Relaxed structures from a DFT study of these cases:
- an inhibitor layer of phenylphosphonic acid (bound by PhPO3H2 + OH* → PC6H6O3* + H2O) on amorphous SiO2 with 4.1 OH per nm²
- a full inhibitor layer of phenylphosphonic acid (bound by PhPO3H2 + OH* → PC6H6O3* + H2O) on amorphous SiO2 with 4.1 OH per nm²

They can include metastable forms and reference structures, such as a clean host or a free molecule. Learned potentials proposed many of the starting structures, and made any amorphous part.

A slab (H12O60Si29), relaxed in r2SCAN+rVV10 with the first 34 atoms held:
101
Lattice="12.0481 0 0 -0.1842 12.0409 0 0 0 30" pbc="T T F"
H 6.495 8.504 6
H 1.397 2.37 6.221
H 5.891 4.253 6.189
H 11.44 11.547 6.235
O 0.269 11.591 6.618
O 0.771 2.226 6.933
O 8.161 3.645 7.092
H 10.633 4.226 7.212
Si 6.606 3.958 7.436
Si 6.571 8.685 7.449
Si 0.771 0.764 7.654
O 7.192 10.182 7.744
H 2.94 4.14 7.884
Si 9.444 3.98 8.027
O 5.941 2.668 8.148
O 7.549 7.546 8.092
O 5.076 8.57 8.086
O 2.237 0.405 8.21
O 6.488 5.182 8.481
O 9.145 0.083 8.704
O 11.695 0.874 8.784
O 9.067 5.368 8.81
O 3.884 10.753 8.875
O 9.703 2.679 8.951
Si 7.654 6.183 8.968
Si 7.948 10.878 9.001
Si 3.326 0.06 9.346
Si 10.2 1.178 9.301
Si 4.285 9.267 9.312
O 8.806 9.659 9.647
O 2.968 8.441 9.835
O 6.863 11.426 10.101
O 5.329 9.28 10.562
O 2.308 11.819 10.685
Si 3.017 4.295 9.329
O 3.016 5.892 9.454
O 4.471 1.165 9.66
Si 5.367 2.515 9.67
O 4.385 3.748 9.988
O 1.809 3.597 10.157
O 7.322 6.418 10.537
Si 2.854 7.019 10.568
O 6.529 2.625 10.811
O 10.354 1.096 10.902
Si 9.196 9.473 11.215
O 1.41 6.78 11.273
O 10.682 9.994 11.502
O 11.73 3.278 11.551
O 4.136 7.027 11.575
Si 1.299 3.309 11.67
O 9.001 7.96 11.714
Si 7.108 11.492 11.705
O 9.044 3.183 11.773
Si 10.452 2.365 11.912
Si 4.961 8.401 11.91
O 7.968 0.863 12.029
Si 7.611 2.435 12.009
Si 7.655 7.083 11.966
Si 2.011 0.279 12.142
O 8.18 10.363 12.103
O 1.948 1.913 12.218
O 0.335 11.78 12.372
O 6.407 7.998 12.489
O 1.69 4.568 12.651
Si 1.18 6.119 12.74
O 5.866 11.328 12.728
O 3.966 9.255 12.847
Si 11.43 10.57 12.812
O 7.94 6.053 13.172
O 11.715 6.139 13.342
O 2.764 11.62 13.268
O 10.723 1.83 13.404
O 0.232 9.308 13.36
O 7.139 2.756 13.523
O 1.966 7.168 13.713
O 10.376 11.217 13.887
Si 3.37 10.274 13.956
Si 1.175 8.448 14.366
Si 5.951 11.283 14.381
Si 10.305 0.696 14.469
H 8.019 10.44 14.527
Si 8.234 6.468 14.731
O 8.743 0.913 14.799
Si 11.195 6.602 14.831
O 9.705 7.186 14.758
Si 7.391 1.847 14.873
O 2.283 9.495 14.883
O 7.132 10.267 14.863
O 4.573 10.675 14.937
O 6.224 0.734 14.954
H 7.031 8.352 15.127
O 7.112 7.415 15.364
O 0.152 7.75 15.42
O 8.339 5.12 15.637
O 11.252 0.962 15.755
O 11.108 5.31 15.826
H 11.822 4.671 15.87
H 9.246 4.936 15.932
H 7.553 3.7 16.063
O 7.347 2.751 16.183
H 11.134 0.429 16.542
